Relaxed structures from a DFT study of the aqueous cleavage of the Si-Br bond of SiH2(SiH3)-Br (a cluster model of silicon after a halogen's etch) by F⁻; 3 further explicit waters

They can include metastable forms and fragments. Learned potentials proposed many of the starting structures.

The reactants' complex (1 Br, 1 F, 11 H, 3 O and 2 Si atoms, charge -1, singlet), relaxed in B3LYP-D4 in a continuum of water:
18
pbc="F F F"
Si 1.911 -0.023 0.882
Si -0.08 0.35 2.059
Br -0.906 2.418 1.538
F -0.452 -0.248 -0.837
O 0.256 1.666 -2.435
O -3.021 0.114 -0.705
O -0.171 -2.802 -1.178
H 2.088 0.955 -0.215
H 3.042 0.165 1.836
H 1.984 -1.415 0.375
H 0.165 0.442 3.522
H -1.169 -0.622 1.836
H 0.009 0.929 -1.809
H 1.11 1.984 -2.107
H -3.149 0.943 -0.221
H 0.673 -3.029 -0.76
H -0.258 -1.818 -1.042
H -2.031 -0.01 -0.737

The products' complex (1 Br, 1 F, 11 H, 3 O and 2 Si atoms, charge -1, singlet), relaxed in B3LYP-D4 in a continuum of water:
18
pbc="F F F"
Si 2.585 1.041 0.312
Si 0.374 1.802 0.499
Br 0.378 0.258 -2.285
F 0.33 2.614 1.952
O -2.349 -1.796 0.779
O -2.88 -0.184 -1.473
O 0.187 -2.297 -0.18
H 2.651 -0.442 0.273
H 3.351 1.488 1.513
H 3.264 1.602 -0.882
H -0.653 0.758 0.681
H -0.032 2.843 -0.469
H -1.415 -1.99 0.517
H -2.273 -1.216 1.551
H -2.764 -0.735 -0.667
H -1.962 -0.013 -1.768
H 0.896 -2.172 0.47
H 0.312 -1.562 -0.824

An intermediate (1 Br, 1 F, 11 H, 3 O and 2 Si atoms, charge -1, singlet), relaxed in B3LYP-D4 in a continuum of water:
18
pbc="F F F"
Si 0.272 -0.126 1.97
Si 1.592 -1.267 0.411
Br 1.886 -3.02 2.785
F 1.462 -0.294 -0.976
O 0.464 2.224 -1.521
O -2 -1.298 -0.813
O -2.161 1.43 -1.269
H -0.852 -0.959 2.46
H -0.318 1.097 1.349
H 1.089 0.328 3.124
H 1.08 -2.538 -0.135
H 3.056 -1.221 0.598
H 0.901 1.378 -1.3
H 0.713 2.825 -0.802
H -1.303 -1.636 -1.394
H -2.035 -0.33 -1.003
H -1.239 1.772 -1.379
H -2.607 1.636 -2.104

A reactant or product on its own (1 Br, 5 H and 2 Si atoms, singlet), relaxed in B3LYP-D4 in a continuum of water:
8
pbc="F F F"
Si 1.222 0.117 -0.001
Si -1.102 -0.09 0.229
Br -1.976 -0.315 -1.864
H 1.845 0.265 1.34
H 1.752 -1.099 -0.667
H 1.522 1.313 -0.827
H -1.748 1.109 0.814
H -1.514 -1.301 0.976

A reactant or product on its own (1 F, 5 H and 2 Si atoms, singlet), relaxed in B3LYP-D4 in a continuum of water:
8
pbc="F F F"
F 0.768 0.329 -2.106
Si 0.997 -0.154 -0.556
Si -1.007 0.138 0.632
H 2.106 0.674 -0.023
H 1.417 -1.575 -0.622
H -2.09 -0.667 0.011
H -0.794 -0.316 2.031
H -1.397 1.571 0.634
